Relaxed surfaces of HoNiZnSi2 (I-4m2)

Miller indices refer to the conventional cell with roughly a = 3.9 Å, c = 10.1 Å. A slab's termination, or an adsorbate's site, needn't be the most stable one. Unless it was free, the lattice is the bulk crystal's, which may come from another functional.

A (112) slab (6 Ho, 6 Ni, 12 Si and 6 Zn atoms), relaxed in r2SCAN:
30
Lattice="5.5463 0 0 0 5.737 0 0 0 28.6112" pbc="T T F"
Si 0.089 3.322 7.676
Zn 3.987 1.558 7.963
Ho 2.765 4.398 8.294
Ni 1.384 1.586 8.411
Si 5.497 5.472 8.611
Si 2.858 2.018 10.095
Zn 1.341 0.208 10.576
Ni 4.195 0.183 10.701
Ho 0.006 3.097 10.692
Si 2.76 4.099 11.22
Si 0.036 0.684 12.516
Ho 2.783 1.713 13.09
Ni 1.402 4.584 13.124
Zn 4.164 4.596 13.088
Si 0.012 2.741 13.647
Si 2.785 5.087 14.964
Ho 0.01 0.377 15.521
Zn 1.39 3.232 15.523
Ni 4.176 3.243 15.487
Si 2.809 1.406 16.095
Si 5.533 3.729 17.392
Ni 1.422 1.908 17.91
Ho 2.779 4.73 17.92
Zn 4.114 1.882 18.035
Si 0.085 0.073 18.516
Si 2.724 2.356 20
Ni 4.157 0.505 20.2
Ho 5.538 3.43 20.317
Zn 1.214 0.532 20.648
Si 2.862 4.505 20.935

A (103) slab (6 Ho, 6 Ni, 12 Si and 6 Zn atoms), relaxed in r2SCAN with the first 10 atoms held:
30
Lattice="3.9218 0 0 -1.9609 7.7349 0 0 0 29.3452" pbc="T T F"
Ni 0 3.4 12.763
Si 0 1.039 13.018
Ho 0 6.522 13.399
Si 1.961 4.269 13.781
Zn 1.961 1.909 14.036
Ni 0 0.417 15.309
Si 1.961 5.791 15.564
Ho 0 3.539 15.946
Si 1.961 1.287 16.328
Zn 0 6.661 16.582
Si 0.001 6.917 7.978
Ni 1.962 1.558 8.066
Si 0.001 2.644 8.434
Ho 1.961 4.849 8.398
Zn 0.001 0.203 8.83
Ni 0 6.318 10.34
Si 0 3.962 10.434
Ho 1.961 1.73 10.812
Si 1.961 7.253 11.204
Zn 1.961 4.867 11.488
Ni 1.961 5.163 17.854
Si 1.96 2.808 18.124
Ho 0 0.527 18.436
Si 0 6.011 18.874
Zn 0 3.599 19.207
Ni 1.96 2.217 20.428
Si -0.001 7.508 20.713
Ho 1.961 5.25 20.958
Zn -0.001 0.886 21.417
Si 0 3.221 21.592

A (110) slab (12 Ho, 12 Ni, 24 Si and 12 Zn atoms), relaxed in r2SCAN:
60
Lattice="5.5463 0 0 0 10.0444 0 0 0 31.9789" pbc="T T F"
Ho 0 0 7.839
Si 2.686 1.152 7.782
Si 2.86 8.893 7.782
Zn 4.373 2.638 8.76
Zn 1.173 7.406 8.76
Ni 1.355 2.383 9.179
Ni 4.192 7.662 9.179
Si 2.839 3.829 10.242
Si 2.707 6.216 10.242
Ho 0 5.022 10.409
Si 5.462 1.19 10.502
Si 0.084 8.854 10.502
Ho 2.773 0 10.552
Zn 1.448 2.552 11.765
Zn 4.098 7.493 11.765
Ni 4.11 2.521 11.886
Ni 1.437 7.524 11.886
Si 0.018 3.848 13.172
Ho 2.773 5.022 13.16
Si 5.529 6.196 13.172
Ho 0 0 13.256
Si 2.744 1.179 13.252
Si 2.802 8.866 13.252
Ni 1.359 2.511 14.626
Zn 4.184 2.515 14.594
Zn 1.362 7.53 14.594
Ni 4.187 7.533 14.626
Ho 2.773 0 16.018
Si 5.541 1.169 16.021
Si 2.768 3.853 15.957
Ho 0 5.022 15.961
Si 2.779 6.191 15.957
Si 0.005 8.875 16.021
Zn 1.411 2.508 17.385
Ni 4.133 2.511 17.353
Ni 1.414 7.533 17.353
Zn 4.135 7.537 17.385
Si 5.517 3.843 18.727
Ho 2.773 5.022 18.723
Si 0.029 6.201 18.727
Ho 0 0 18.819
Si 2.791 1.174 18.807
Si 2.755 8.87 18.807
Ni 1.337 2.501 20.093
Ni 4.21 7.543 20.093
Zn 4.221 2.47 20.214
Zn 1.325 7.574 20.214
Ho 0 5.022 21.427
Si 2.689 3.832 21.477
Si 2.857 6.212 21.477
Ho 2.773 0 21.57
Si 0.066 1.194 21.737
Si 5.48 8.851 21.737
Ni 4.128 2.64 22.8
Ni 1.419 7.405 22.8
Zn 1.6 2.384 23.219
Zn 3.947 7.66 23.219
Ho 2.773 5.022 24.14
Si 5.459 3.871 24.197
Si 0.087 6.174 24.197

A (114) slab (12 Ho, 12 Ni, 24 Si and 12 Zn atoms), relaxed in r2SCAN with the first 22 atoms held:
60
Lattice="7.9796 0 0 -3.855 10.4012 0 0 0 26.5083" pbc="T T F"
Ho 2.197 3.772 11.393
Ho 0.27 8.972 11.393
Ni 6.187 0.814 12.323
Si 3.898 1.445 12.261
Zn 5.223 3.415 12.323
Ni 4.259 6.015 12.323
Si 1.971 6.646 12.261
Zn 3.296 8.615 12.323
Si -0.468 2.784 12.385
Si -2.395 7.985 12.385
Ho 1.233 0.457 13.254
Ho -0.694 5.658 13.254
Si 1.007 3.331 14.123
Si -0.92 8.531 14.123
Zn 4.259 0.1 14.185
Ni 3.296 2.7 14.185
Si 4.62 4.67 14.247
Zn 2.332 5.301 14.185
Ni 1.368 7.901 14.185
Si 2.693 9.871 14.247
Ho 6.322 2.343 15.116
Ho 4.394 7.544 15.116
Ho 0.125 0.082 7.909
Zn -0.722 10.174 8.392
Si -0.316 2.808 8.474
Si -2.19 8.234 8.515
Si 1.593 9.385 8.511
Si 3.454 4.096 8.588
Zn 1.159 4.647 8.71
Ni 2.028 2.249 8.758
Ni 0.058 7.727 8.936
Ho 5.116 1.894 9.547
Ho 3.189 7.088 9.509
Si 4.88 4.751 10.321
Ni -0.816 4.118 10.448
Zn -1.809 6.754 10.367
Si 2.892 9.977 10.405
Si 2.422 0.828 10.486
Zn 0.151 1.555 10.5
Si 0.496 6.095 10.479
Ni -2.817 9.356 10.576
Ni 0.43 4.671 15.91
Si -1.842 5.155 16.036
Zn -0.595 7.195 16.012
Si -3.809 10.39 16.032
Zn 1.357 1.995 16.13
Si 1.758 6.604 16.103
Ni -1.532 9.755 16.068
Si 3.641 1.337 16.179
Ho 3.393 4.21 16.959
Ho 1.463 9.417 16.982
Ni 7.316 1.496 17.601
Ni 5.495 6.501 17.752
Zn 4.562 8.861 17.824
Si 5.109 1.829 17.921
Si 0.606 3.404 17.925
Si 3.158 6.929 18.003
Si -1.08 8.445 18.039
Zn 6.222 3.955 18.203
Ho 0.381 6.107 18.589
